Relaxed structures from a DFT study of interstitial H in GaN (P63mc)

They can include metastable forms, forms that only their symmetry keeps from distorting, and reference structures, such as a clean host or a free molecule. Many lattices were held, and may come from another functional. Learned potentials proposed many of the starting structures, and made any amorphous part.

A supercell with the defect (36 Ga, 1 H and 36 N atoms, charge +1), relaxed in r2SCAN:
73
Lattice="-7.9599 2.7574 5.1846 7.9599 -2.7574 5.1846 4.7759 8.2721 5.1846" pbc="T T T"
N 0.013 1.838 1.956
Ga -1.574 0.92 2.595
Ga 1.594 0.979 2.663
N 6.378 -1.842 4.544
N -1.597 0.923 4.543
N 4.782 0.922 4.538
N -3.187 3.675 4.548
N -0.001 3.683 4.537
N 3.188 3.682 4.542
N 1.592 0.927 4.604
Ga 4.798 -0.908 5.182
Ga -3.183 1.845 5.19
Ga 6.371 1.839 5.183
Ga -0.019 1.855 5.182
Ga 3.205 1.85 5.182
Ga -1.591 4.596 5.182
Ga 1.592 4.591 5.183
Ga 4.778 4.591 5.188
Ga 3.177 7.357 5.189
H 6.373 7.357 6.39
N 4.81 -0.908 7.126
N -3.192 1.835 7.142
N 6.368 1.843 7.134
N -0.024 1.859 7.126
N 3.212 1.854 7.126
N -4.784 4.587 7.14
N -1.598 4.597 7.134
N 1.593 4.587 7.135
N 4.776 4.608 7.14
N 7.955 4.604 7.141
N 0.002 7.321 7.126
N 3.188 7.35 7.143
N 6.368 7.354 7.399
Ga 1.594 1.01 7.695
Ga 0.081 9.147 7.696
Ga -1.592 0.924 7.778
Ga 4.788 0.924 7.782
Ga 7.958 0.93 7.772
Ga -3.183 3.678 7.775
Ga -0.008 3.692 7.781
Ga 3.186 3.683 7.778
Ga 6.365 3.678 7.774
Ga 9.54 3.669 7.778
Ga -4.784 6.428 7.777
Ga -1.595 6.426 7.781
Ga 1.593 6.418 7.777
Ga 4.725 6.407 7.845
Ga 8.012 6.404 7.847
N 1.593 0.96 9.679
N 0 3.676 9.732
N 3.179 3.671 9.727
N 6.366 3.674 9.722
N 9.558 3.674 9.728
N -1.594 6.439 9.732
N 1.584 6.433 9.727
N -3.221 9.172 9.679
N 0.036 9.17 9.68
Ga -1.593 10.109 9.667
N 4.768 6.431 9.786
N 7.968 6.43 9.788
Ga -0.003 1.841 10.373
Ga 3.189 1.837 10.373
Ga 1.591 4.594 10.369
Ga 4.773 4.571 10.366
Ga 7.961 4.57 10.366
Ga -0.006 7.345 10.373
Ga 3.16 7.362 10.367
Ga 6.367 7.352 10.402
N 1.593 4.596 12.319
N 4.771 4.565 12.31
N 3.153 7.365 12.311
N 6.369 7.352 12.414
Ga 4.697 6.39 12.88

A supercell with the defect (36 Ga, 1 H and 36 N atoms, charge +1), relaxed in HSE06:
73
Lattice="-7.9599 2.7574 5.1846 7.9599 -2.7574 5.1846 4.7759 8.2721 5.1846" pbc="T T T"
N 0.014 1.837 1.957
Ga -1.574 0.919 2.595
Ga 1.594 0.979 2.666
N 6.378 -1.842 4.544
N -1.598 0.923 4.544
N 4.782 0.922 4.539
N -3.188 3.675 4.549
N -0.001 3.683 4.538
N 3.188 3.682 4.542
N 1.592 0.928 4.607
Ga 4.799 -0.907 5.182
Ga -3.184 1.845 5.188
Ga 6.371 1.839 5.183
Ga -0.019 1.856 5.182
Ga 3.206 1.851 5.181
Ga -1.592 4.596 5.182
Ga 1.592 4.591 5.182
Ga 4.778 4.592 5.187
Ga 3.179 7.357 5.188
H 6.373 7.358 6.401
N 4.81 -0.908 7.126
N -3.193 1.834 7.143
N 6.368 1.843 7.134
N -0.024 1.86 7.126
N 3.212 1.854 7.126
N -4.785 4.586 7.141
N -1.598 4.597 7.135
N 1.593 4.587 7.136
N 4.776 4.609 7.141
N 7.955 4.605 7.142
N 0.003 7.321 7.126
N 3.189 7.349 7.144
N 6.368 7.354 7.407
Ga 1.594 1.013 7.692
Ga 0.083 9.145 7.693
Ga -1.592 0.923 7.777
Ga 4.788 0.924 7.781
Ga 7.958 0.929 7.771
Ga -3.183 3.677 7.774
Ga -0.008 3.693 7.78
Ga 3.187 3.684 7.777
Ga 6.365 3.678 7.774
Ga 9.539 3.669 7.777
Ga -4.784 6.427 7.776
Ga -1.595 6.426 7.78
Ga 1.594 6.418 7.776
Ga 4.726 6.407 7.848
Ga 8.011 6.404 7.85
Ga -1.593 10.11 9.649
N 1.593 0.957 9.678
N 0 3.675 9.733
N 3.179 3.67 9.728
N 6.367 3.674 9.723
N 9.558 3.674 9.729
N -1.594 6.439 9.733
N 1.583 6.433 9.727
N -3.218 9.173 9.678
N 0.033 9.172 9.679
N 4.768 6.431 9.789
N 7.969 6.43 9.791
Ga -0.002 1.84 10.372
Ga 3.189 1.836 10.372
Ga 1.591 4.594 10.368
Ga 4.772 4.571 10.366
Ga 7.961 4.569 10.366
Ga -0.007 7.346 10.372
Ga 3.159 7.362 10.366
Ga 6.368 7.352 10.4
N 1.593 4.596 12.32
N 4.771 4.565 12.31
N 3.153 7.365 12.311
N 6.368 7.352 12.417
Ga 4.695 6.388 12.877

A supercell with the defect (36 Ga, 1 H and 36 N atoms, charge +1), relaxed in PBEsol:
73
Lattice="-7.9599 2.7574 5.1846 7.9599 -2.7574 5.1846 4.7759 8.2721 5.1846" pbc="T T T"
N 0.013 1.838 1.957
Ga -1.574 0.919 2.596
Ga 1.595 0.979 2.664
N 6.378 -1.842 4.544
N -1.598 0.923 4.544
N 4.781 0.922 4.538
N -3.187 3.675 4.549
N -0.001 3.683 4.538
N 3.188 3.682 4.542
N 1.592 0.928 4.605
Ga 4.798 -0.908 5.182
Ga -3.183 1.845 5.19
Ga 6.37 1.838 5.184
Ga -0.019 1.855 5.182
Ga 3.206 1.851 5.182
Ga -1.591 4.596 5.183
Ga 1.592 4.591 5.183
Ga 4.778 4.591 5.188
Ga 3.177 7.357 5.189
H 6.374 7.358 6.382
N 4.81 -0.907 7.126
N -3.192 1.834 7.142
N 6.368 1.843 7.134
N -0.025 1.86 7.126
N 3.213 1.854 7.126
N -4.784 4.587 7.14
N -1.598 4.597 7.134
N 1.593 4.587 7.135
N 4.776 4.608 7.14
N 7.955 4.604 7.141
N 0.002 7.32 7.126
N 3.188 7.349 7.143
N 6.369 7.354 7.404
Ga 1.594 1.012 7.693
Ga 0.082 9.146 7.694
Ga -1.591 0.924 7.779
Ga 4.788 0.924 7.783
Ga 7.958 0.93 7.772
Ga -3.182 3.678 7.775
Ga -0.008 3.693 7.782
Ga 3.187 3.684 7.778
Ga 6.365 3.678 7.775
Ga 9.54 3.669 7.779
Ga -4.784 6.428 7.777
Ga -1.594 6.427 7.782
Ga 1.594 6.418 7.777
Ga 4.727 6.407 7.846
Ga 8.011 6.405 7.848
N 1.593 0.961 9.678
N 0 3.675 9.732
N 3.179 3.671 9.727
N 6.366 3.674 9.722
N 9.558 3.673 9.728
N -1.594 6.438 9.733
N 1.583 6.433 9.727
N -3.222 9.171 9.679
N 0.037 9.17 9.68
Ga -1.594 10.109 9.659
N 4.768 6.431 9.787
N 7.969 6.43 9.789
Ga -0.003 1.841 10.374
Ga 3.19 1.837 10.373
Ga 1.591 4.593 10.369
Ga 4.772 4.571 10.366
Ga 7.96 4.569 10.367
Ga -0.007 7.344 10.374
Ga 3.159 7.362 10.367
Ga 6.367 7.352 10.399
N 1.593 4.595 12.319
N 4.771 4.565 12.31
N 3.152 7.366 12.31
N 6.368 7.352 12.411
Ga 4.696 6.39 12.878

A supercell with the defect (36 Ga, 1 H and 36 N atoms, charge +1), relaxed in RPBE:
73
Lattice="-7.9599 2.7574 5.1846 7.9599 -2.7574 5.1846 4.7759 8.2721 5.1846" pbc="T T T"
N 0.013 1.837 1.957
Ga -1.574 0.919 2.596
Ga 1.595 0.979 2.662
N 6.378 -1.842 4.544
N -1.598 0.923 4.544
N 4.782 0.922 4.537
N -3.187 3.675 4.549
N -0.001 3.683 4.537
N 3.188 3.682 4.542
N 1.592 0.927 4.604
Ga 4.797 -0.908 5.181
Ga -3.183 1.846 5.191
Ga 6.37 1.838 5.184
Ga -0.019 1.855 5.181
Ga 3.206 1.85 5.181
Ga -1.591 4.596 5.183
Ga 1.592 4.591 5.183
Ga 4.778 4.59 5.189
Ga 3.177 7.358 5.191
H 6.374 7.359 6.377
N 4.811 -0.907 7.126
N -3.192 1.835 7.143
N 6.368 1.843 7.134
N -0.025 1.86 7.126
N 3.214 1.854 7.126
N -4.783 4.587 7.14
N -1.598 4.598 7.134
N 1.593 4.587 7.135
N 4.777 4.608 7.14
N 7.954 4.604 7.141
N 0.002 7.32 7.126
N 3.188 7.35 7.143
N 6.369 7.354 7.39
Ga 1.594 1.013 7.695
Ga 0.083 9.146 7.696
Ga -1.591 0.924 7.779
Ga 4.788 0.924 7.784
Ga 7.958 0.93 7.772
Ga -3.182 3.678 7.774
Ga -0.008 3.693 7.782
Ga 3.187 3.684 7.778
Ga 6.365 3.677 7.774
Ga 9.539 3.668 7.779
Ga -4.783 6.428 7.777
Ga -1.594 6.427 7.783
Ga 1.594 6.418 7.777
Ga 4.726 6.407 7.843
Ga 8.011 6.404 7.845
N 1.593 0.963 9.684
N 0 3.675 9.733
N 3.179 3.671 9.727
N 6.366 3.674 9.722
N 9.558 3.674 9.729
N -1.594 6.438 9.733
N 1.583 6.432 9.727
N -3.223 9.171 9.684
N 0.038 9.169 9.685
Ga -1.594 10.109 9.666
N 4.769 6.432 9.786
N 7.967 6.431 9.788
Ga -0.004 1.841 10.375
Ga 3.19 1.837 10.374
Ga 1.591 4.593 10.369
Ga 4.773 4.572 10.365
Ga 7.96 4.569 10.366
Ga -0.007 7.344 10.375
Ga 3.159 7.362 10.366
Ga 6.367 7.352 10.403
N 1.593 4.595 12.319
N 4.772 4.564 12.31
N 3.151 7.367 12.31
N 6.368 7.352 12.414
Ga 4.695 6.389 12.88
